Relaxed structures from a DFT study of B on Si's site at the 90° Shockley partial in Si (Fd-3m)

They can include metastable forms and reference structures, such as a clean host or a free molecule. Learned potentials proposed many of the starting structures, and made any amorphous part.

The defect in the dipole's cell (BSi575, charge -1), relaxed in r2SCAN:
576
Lattice="18.8602 -18.9094 0.0129 21.0645 18.9094 -0.0214 0 0 15.3992" pbc="T T T"
Si 19.641 -16.149 0.018
Si 21.829 -15.346 0.019
Si 15.072 -12.998 0.014
Si 21.74 -12.988 0.013
Si 17.293 -12.201 0.016
Si 23.925 -12.156 0.012
Si 10.549 -9.869 0.016
Si 17.266 -9.835 0.012
Si 23.904 -9.814 0.007
Si 19.492 -9.049 0.011
Si 19.527 -6.688 0.011
Si 8.258 -5.884 0.01
Si 15.072 -5.895 0.006
Si 21.756 -5.9 0.005
Si 28.349 -5.92 0.011
Si 15.173 -3.527 0.005
Si 21.885 -3.542 -0.003
Si 3.675 -2.758 0.02
Si 17.448 -2.756 0.005
Si 17.743 -0.405 0.014
Si 1.079 0.397 0.029
Si 19.983 0.396 -0.005
Si 20.262 2.746 0.007
Si 34.014 2.701 0.012
Si 7.341 2.795 0.001
Si 13.744 2.9 0.016
Si 29.334 3.417 0.04
Si 22.514 3.539 0.006
Si 36.223 3.546 0.004
Si 15.955 3.607 0.007
Si 29.362 5.817 0.02
Si 16.014 5.943 0.009
Si 22.618 5.898 0.005
Si 31.608 6.638 -0.001
Si 18.226 6.711 0.004
Si 24.864 6.671 0.007
Si 24.892 9.04 0.004
Si 18.245 9.058 0.005
Si 13.843 9.832 0.023
Si 20.454 9.848 -0.001
Si 27.128 9.824 0.014
Si 20.417 12.204 -0.005
Si 27.102 12.201 0.002
Si 16.011 12.944 -0.014
Si 22.627 12.993 -0.005
Si 22.531 15.353 -0.008
Si 30.586 -2.872 0.145
Si 3.346 -0.397 0.08
Si 7.63 0.431 0.071
Si 13.818 12.163 0.053
Si 13.351 0.617 0.263
Si 31.128 -0.627 0.652
Si 11.136 0.621 1.255
Si 33.331 -0.61 1.657
Si 11.722 -3.423 1.807
Si 10.579 2.872 1.759
Si 16.323 -16.148 1.941
Si 18.523 -15.345 1.944
Si 18.424 -12.988 1.938
Si 25.025 -12.955 1.922
Si 13.897 -12.256 1.938
Si 20.631 -12.196 1.937
Si 13.895 -9.863 1.93
Si 20.601 -9.839 1.933
Si 27.187 -9.813 1.905
Si 16.135 -9.061 1.939
Si 29.403 -9.085 1.924
Si 9.431 -9.044 1.943
Si 22.809 -9.039 1.934
Si 29.395 -6.767 1.928
Si 16.171 -6.684 1.941
Si 22.841 -6.688 1.931
Si 9.435 -6.638 1.93
Si 18.42 -5.906 1.937
Si 25.058 -5.908 1.921
Si 11.688 -5.823 1.87
Si 25.15 -3.556 1.924
Si 4.829 -3.536 1.949
Si 18.535 -3.542 1.937
Si 33.737 -2.9 1.925
Si 20.792 -2.755 1.922
Si 27.368 -2.798 1.923
Si 14.062 -2.698 1.91
Si 21.054 -0.402 1.913
Si 27.611 -0.44 1.881
Si 23.326 0.383 1.862
Si 37.703 0.4 1.912
Si 23.625 2.732 1.918
Si 4.076 2.762 1.934
Si 16.968 2.757 1.938
Si 32.731 3.38 1.929
Si 19.196 3.545 1.935
Si 25.922 3.473 1.911
Si 6.227 3.611 1.905
Si 12.71 3.741 1.918
Si 32.721 5.796 1.92
Si 19.297 5.901 1.93
Si 25.991 5.853 1.919
Si 12.729 6.051 1.925
Si 14.948 6.743 1.934
Si 21.523 6.694 1.929
Si 8.342 6.774 1.862
Si 28.267 9.022 1.937
Si 14.948 9.07 1.943
Si 21.553 9.055 1.927
Si 23.78 9.84 1.928
Si 17.148 9.851 1.928
Si 17.11 12.194 1.924
Si 23.753 12.207 1.924
Si 19.303 12.989 1.921
Si 25.976 13.006 1.927
Si 19.194 15.339 1.907
Si 21.383 16.141 1.912
Si 21.076 18.501 1.924
Si 31.59 -6.012 2.02
Si 7.054 -2.706 1.957
Si 14.532 -0.368 2.011
Si 4.477 0.415 2
Si 16.752 0.402 1.962
Si 30.383 2.635 2.029
Si 28.252 6.621 1.958
Si 31.563 -3.688 2.084
Si 6.791 -0.338 2.107
Si 29.809 0.327 2.318
Si 11.234 -0.338 3.463
Si 34.245 0.331 3.675
Si 9.468 3.688 3.695
Si 26.092 -9.065 3.84
Si 12.777 -9.032 3.847
Si 12.795 -6.631 3.825
Si 24.088 -2.762 3.849
Si 10.659 -2.646 3.754
Si 24.3 -0.408 3.826
Si 36.559 -0.418 3.783
Si 1.099 0.403 3.845
Si 26.52 0.356 3.779
Si 33.984 2.699 3.828
Si 13.682 2.794 3.828
Si 22.53 3.533 3.846
Si 36.208 3.529 3.836
Si 22.631 5.898 3.848
Si 9.449 6.013 3.764
Si 24.881 6.669 3.846
Si 24.911 9.049 3.847
Si 20.407 12.195 3.848
Si 27.145 12.248 3.847
Si 22.616 12.983 3.846
Si 22.507 15.34 3.84
Si 18.099 16.144 3.837
Si 19.647 -16.146 3.869
Si 21.832 -15.341 3.87
Si 15.065 -13.013 3.858
Si 21.735 -12.99 3.862
Si 17.288 -12.213 3.861
Si 23.927 -12.191 3.858
Si 10.548 -9.874 3.863
Si 17.265 -9.848 3.859
Si 23.893 -9.847 3.856
Si 19.491 -9.059 3.858
Si 19.527 -6.698 3.857
Si 26.095 -6.737 3.851
Si 28.31 -6.036 3.855
Si 15.058 -5.868 3.864
Si 21.753 -5.904 3.856
Si 8.321 -5.805 3.864
Si 28.324 -3.73 3.864
Si 34.807 -3.611 3.879
Si 15.138 -3.491 3.87
Si 21.861 -3.549 3.852
Si 8.309 -3.389 3.854
Si 3.646 -2.768 3.864
Si 17.437 -2.743 3.867
Si 3.332 -0.406 3.87
Si 17.73 -0.393 3.922
Si 13.43 0.434 3.901
Si 20.004 0.393 3.874
Si 20.277 2.745 3.855
Si 26.988 2.685 3.878
Si 7.295 2.896 3.856
Si 15.902 3.557 3.857
Si 29.357 5.813 3.915
Si 15.99 5.909 3.859
Si 31.608 6.63 3.854
Si 18.206 6.69 3.853
Si 11.641 6.781 3.852
Si 18.232 9.041 3.85
Si 11.634 9.1 3.859
Si 13.854 9.818 3.878
Si 20.442 9.838 3.852
Si 27.15 9.854 3.855
Si 13.836 12.14 3.91
Si 16.014 12.956 3.862
Si 30.46 -2.876 4.024
Si 29.325 3.413 3.978
Si 7.703 0.605 4.124
Si 29.905 -0.626 4.53
Si 9.907 0.611 5.125
Si 27.695 -0.627 5.532
Si 10.445 2.856 5.628
Si 11.712 -3.433 5.738
Si 33.409 -0.434 5.712
Si 37.692 0.393 5.704
Si 8.357 6.755 5.715
Si 21.098 18.509 5.742
Si 16.298 -16.157 5.786
Si 18.506 -15.357 5.792
Si 18.414 -12.997 5.79
Si 25.024 -12.941 5.797
Si 13.94 -12.208 5.784
Si 20.623 -12.206 5.789
Si 13.917 -9.832 5.771
Si 20.591 -9.85 5.787
Si 27.194 -9.822 5.762
Si 9.429 -9.051 5.79
Si 22.799 -9.057 5.781
Si 29.399 -9.056 5.796
Si 16.153 -9.047 5.782
Si 16.185 -6.679 5.778
Si 22.824 -6.71 5.784
Si 29.392 -6.735 5.807
Si 9.434 -6.648 5.785
Si 31.599 -6.002 5.843
Si 18.431 -5.904 5.782
Si 25.035 -5.942 5.781
Si 11.681 -5.832 5.763
Si 4.813 -3.553 5.779
Si 25.098 -3.606 5.784
Si 18.548 -3.546 5.784
Si 27.31 -2.907 5.802
Si 20.804 -2.754 5.788
Si 33.693 -2.797 5.785
Si 7.024 -2.709 5.77
Si 14.022 -2.692 5.816
Si 21.074 -0.403 5.793
Si 4.316 0.408 5.821
Si 16.593 0.408 5.845
Si 23.315 0.395 5.779
Si 23.606 2.744 5.783
Si 4.08 2.774 5.783
Si 16.956 2.751 5.784
Si 19.192 3.538 5.776
Si 25.885 3.504 5.791
Si 32.857 3.502 5.787
Si 6.236 3.633 5.801
Si 12.656 3.596 5.757
Si 12.697 5.944 5.769
Si 19.295 5.898 5.776
Si 25.977 5.875 5.785
Si 32.784 5.876 5.775
Si 14.914 6.699 5.786
Si 21.524 6.686 5.773
Si 28.23 6.656 5.811
Si 14.931 9.038 5.801
Si 21.553 9.047 5.773
Si 28.258 9.043 5.787
Si 17.139 9.819 5.778
Si 23.78 9.829 5.771
Si 17.113 12.162 5.775
Si 23.748 12.196 5.768
Si 19.299 12.987 5.772
Si 25.969 12.991 5.77
Si 19.2 15.345 5.77
Si 21.391 16.145 5.769
Si 31.567 -3.68 5.9
Si 6.526 -0.373 5.883
Si 14.268 -0.33 5.946
Si 30.634 2.67 5.889
Si 31.225 0.362 6.178
Si 9.814 -0.371 7.31
Si 10.408 -2.68 7.596
Si 24.468 -0.42 7.647
Si 26.799 0.286 7.574
Si 34.512 0.367 7.601
Si 9.465 3.683 7.588
Si 9.441 6.006 7.644
Si 19.641 -16.149 7.718
Si 21.829 -15.346 7.719
Si 15.073 -12.997 7.715
Si 21.74 -12.988 7.714
Si 17.294 -12.201 7.717
Si 23.925 -12.156 7.713
Si 10.549 -9.868 7.716
Si 17.266 -9.835 7.713
Si 23.903 -9.814 7.71
Si 12.785 -9.053 7.697
Si 19.492 -9.049 7.713
Si 26.11 -9.028 7.689
Si 12.816 -6.667 7.675
Si 19.527 -6.688 7.712
Si 26.135 -6.688 7.71
Si 8.258 -5.884 7.709
Si 15.072 -5.895 7.705
Si 21.757 -5.899 7.712
Si 28.35 -5.923 7.734
Si 34.777 -3.63 7.701
Si 8.184 -3.51 7.697
Si 15.172 -3.527 7.703
Si 21.884 -3.541 7.721
Si 3.675 -2.758 7.719
Si 17.448 -2.755 7.704
Si 24.132 -2.762 7.728
Si 17.743 -0.405 7.713
Si 36.721 -0.412 7.663
Si 1.079 0.397 7.729
Si 19.983 0.396 7.695
Si 20.262 2.747 7.706
Si 27.033 2.658 7.682
Si 34.015 2.702 7.715
Si 7.341 2.795 7.702
Si 13.744 2.9 7.716
Si 22.514 3.539 7.707
Si 36.224 3.547 7.704
Si 15.954 3.607 7.707
Si 29.362 5.818 7.722
Si 16.014 5.943 7.71
Si 22.618 5.898 7.704
Si 31.609 6.638 7.699
Si 18.225 6.711 7.703
Si 24.864 6.671 7.707
Si 11.64 6.764 7.69
Si 24.892 9.04 7.702
Si 11.63 9.092 7.709
Si 18.245 9.058 7.705
Si 13.844 9.831 7.726
Si 20.454 9.848 7.698
Si 27.128 9.825 7.714
Si 20.417 12.205 7.697
Si 27.102 12.201 7.701
Si 16.011 12.945 7.691
Si 22.627 12.993 7.695
Si 22.531 15.353 7.692
Si 18.081 16.132 7.695
Si 28.368 -3.58 7.806
Si 3.346 -0.397 7.78
Si 7.629 0.431 7.771
Si 29.335 3.419 7.751
Si 13.818 12.162 7.762
Si 30.59 -2.868 7.865
Si 13.35 0.616 7.962
Si 31.129 -0.621 8.362
Si 11.136 0.62 8.954
Si 33.332 -0.607 9.36
Si 11.721 -3.423 9.505
Si 10.579 2.871 9.459
Si 16.324 -16.146 9.642
Si 18.525 -15.344 9.644
Si 18.425 -12.987 9.639
Si 25.027 -12.952 9.624
Si 13.896 -12.256 9.638
Si 20.632 -12.194 9.637
Si 13.894 -9.863 9.63
Si 20.604 -9.838 9.634
Si 27.19 -9.807 9.612
Si 16.134 -9.061 9.639
Si 9.431 -9.044 9.643
Si 22.811 -9.036 9.636
Si 29.392 -9.044 9.647
Si 16.17 -6.684 9.641
Si 22.845 -6.687 9.635
Si 9.435 -6.638 9.63
Si 18.417 -5.906 9.637
Si 25.058 -5.902 9.64
Si 11.687 -5.823 9.569
Si 4.831 -3.535 9.648
Si 18.526 -3.542 9.64
Si 33.699 -2.901 9.648
Si 20.78 -2.753 9.632
Si 14.06 -2.699 9.608
Si 27.631 -0.521 9.618
Si 21.053 -0.401 9.613
Si 23.326 0.382 9.567
Si 37.706 0.402 9.614
Si 23.624 2.733 9.619
Si 4.077 2.764 9.634
Si 16.968 2.757 9.637
Si 32.73 3.38 9.631
Si 19.195 3.546 9.633
Si 25.919 3.48 9.618
Si 6.227 3.614 9.605
Si 12.711 3.737 9.621
Si 32.721 5.796 9.621
Si 19.297 5.901 9.629
Si 25.99 5.858 9.621
Si 12.732 6.045 9.632
Si 14.948 6.744 9.635
Si 21.522 6.695 9.628
Si 8.344 6.779 9.564
Si 28.267 9.024 9.637
Si 14.949 9.071 9.647
Si 21.554 9.056 9.626
Si 23.78 9.842 9.626
Si 17.149 9.85 9.629
Si 17.109 12.193 9.628
Si 23.753 12.208 9.623
Si 19.303 12.989 9.622
Si 25.977 13.007 9.626
Si 19.202 15.34 9.615
Si 21.389 16.142 9.615
Si 21.078 18.503 9.626
Si 29.366 -6.715 9.689
Si 31.577 -6.003 9.716
Si 25.211 -3.556 9.656
Si 7.055 -2.705 9.656
Si 14.531 -0.369 9.709
Si 4.478 0.416 9.7
Si 16.75 0.402 9.661
Si 30.385 2.627 9.733
Si 28.251 6.623 9.66
Si 31.513 -3.682 9.834
Si 6.791 -0.338 9.806
Si 27.475 -2.905 9.881
Si 29.808 0.317 10.035
Si 11.235 -0.339 11.162
Si 34.245 0.334 11.375
Si 9.469 3.688 11.395
Si 12.776 -9.033 11.547
Si 26.114 -9.023 11.54
Si 12.794 -6.632 11.525
Si 24.089 -2.773 11.549
Si 10.66 -2.647 11.453
Si 24.306 -0.416 11.523
Si 36.558 -0.417 11.483
Si 1.102 0.407 11.545
Si 26.527 0.353 11.474
Si 33.986 2.7 11.528
Si 13.685 2.788 11.527
Si 22.527 3.536 11.545
Si 36.209 3.53 11.535
Si 22.63 5.9 11.547
Si 9.45 6.013 11.464
Si 24.878 6.676 11.544
Si 24.91 9.054 11.545
Si 20.409 12.194 11.547
Si 27.145 12.249 11.546
Si 22.617 12.983 11.546
Si 22.513 15.341 11.54
Si 18.095 16.145 11.537
Si 19.651 -16.142 11.569
Si 21.837 -15.334 11.57
Si 15.065 -13.012 11.558
Si 21.744 -12.98 11.562
Si 17.288 -12.213 11.561
Si 23.936 -12.173 11.557
Si 10.548 -9.875 11.563
Si 17.265 -9.848 11.559
Si 23.913 -9.824 11.556
Si 19.49 -9.059 11.558
Si 19.525 -6.699 11.557
Si 26.159 -6.687 11.552
Si 15.056 -5.869 11.564
Si 21.749 -5.904 11.556
Si 8.322 -5.805 11.564
Si 28.31 -5.748 11.559
B 28.325 -3.723 11.569
Si 34.803 -3.61 11.578
Si 15.132 -3.491 11.569
Si 21.86 -3.549 11.552
Si 8.309 -3.388 11.554
Si 3.65 -2.767 11.564
Si 17.428 -2.743 11.567
Si 3.333 -0.405 11.57
Si 17.728 -0.392 11.621
Si 13.432 0.43 11.601
Si 20.001 0.395 11.572
Si 20.275 2.747 11.555
Si 26.987 2.682 11.575
Si 7.296 2.896 11.556
Si 15.903 3.556 11.557
Si 29.356 5.811 11.614
Si 15.991 5.909 11.559
Si 31.607 6.629 11.554
Si 18.207 6.689 11.552
Si 11.64 6.785 11.552
Si 18.234 9.04 11.55
Si 11.631 9.106 11.559
Si 13.85 9.826 11.577
Si 20.443 9.838 11.551
Si 27.15 9.856 11.554
Si 13.825 12.149 11.609
Si 16.007 12.957 11.561
Si 30.204 -2.986 11.715
Si 29.322 3.411 11.676
Si 7.703 0.605 11.823
Si 29.891 -0.672 12.223
Si 9.907 0.611 12.824
Si 27.411 -2.996 13.247
Si 27.689 -0.668 13.208
Si 10.445 2.855 13.327
Si 11.711 -3.433 13.439
Si 33.402 -0.436 13.407
Si 37.692 0.393 13.402
Si 8.358 6.759 13.413
Si 21.099 18.51 13.441
Si 16.299 -16.156 13.485
Si 18.507 -15.356 13.491
Si 18.415 -12.997 13.489
Si 25.026 -12.937 13.495
Si 13.938 -12.21 13.483
Si 20.624 -12.205 13.488
Si 13.915 -9.833 13.47
Si 20.593 -9.849 13.485
Si 27.197 -9.817 13.455
Si 9.429 -9.05 13.489
Si 22.8 -9.054 13.478
Si 16.151 -9.048 13.481
Si 29.388 -9.017 13.475
Si 16.183 -6.68 13.478
Si 22.826 -6.71 13.48
Si 29.367 -6.687 13.451
Si 9.434 -6.648 13.485
Si 31.585 -5.993 13.545
Si 18.428 -5.905 13.481
Si 25.034 -5.937 13.462
Si 11.681 -5.832 13.463
Si 31.51 -3.671 13.543
Si 4.815 -3.553 13.48
Si 25.162 -3.607 13.453
Si 18.54 -3.546 13.48
Si 20.792 -2.753 13.478
Si 33.651 -2.8 13.46
Si 7.025 -2.708 13.471
Si 14.021 -2.693 13.518
Si 21.071 -0.403 13.49
Si 4.317 0.41 13.521
Si 16.593 0.408 13.545
Si 23.312 0.396 13.469
Si 23.603 2.746 13.48
Si 4.081 2.775 13.482
Si 16.956 2.751 13.484
Si 19.192 3.539 13.476
Si 25.879 3.516 13.478
Si 32.852 3.497 13.484
Si 6.237 3.636 13.499
Si 12.658 3.591 13.454
Si 12.7 5.938 13.461
Si 19.295 5.898 13.477
Si 25.974 5.883 13.48
Si 32.782 5.872 13.474
Si 14.914 6.701 13.484
Si 21.524 6.686 13.473
Si 28.23 6.657 13.508
Si 14.931 9.04 13.497
Si 21.554 9.047 13.473
Si 28.258 9.044 13.487
Si 17.14 9.819 13.476
Si 23.78 9.83 13.472
Si 17.113 12.16 13.47
Si 23.748 12.196 13.468
Si 19.299 12.987 13.47
Si 25.97 12.991 13.47
Si 19.205 15.345 13.464
Si 21.395 16.146 13.466
Si 6.526 -0.373 13.583
Si 14.268 -0.331 13.646
Si 30.631 2.656 13.581
Si 31.21 0.34 13.859
Si 9.814 -0.371 15.009
Si 26.784 0.297 15.222
Si 10.409 -2.68 15.297
Si 24.461 -0.418 15.338
Si 34.507 0.365 15.296
Si 9.465 3.683 15.286
Si 9.441 6.006 15.339
Si 12.785 -9.054 15.397
Si 26.11 -9.028 15.382
Si 12.816 -6.667 15.375
Si 26.135 -6.689 15.391
Si 28.366 -3.576 15.351
Si 34.772 -3.631 15.365
Si 8.184 -3.51 15.398
Si 24.132 -2.762 15.375
Si 36.717 -0.412 15.359
Si 27.029 2.665 15.358
Si 11.641 6.763 15.375
Si 11.631 9.091 15.374
Si 18.077 16.131 15.379
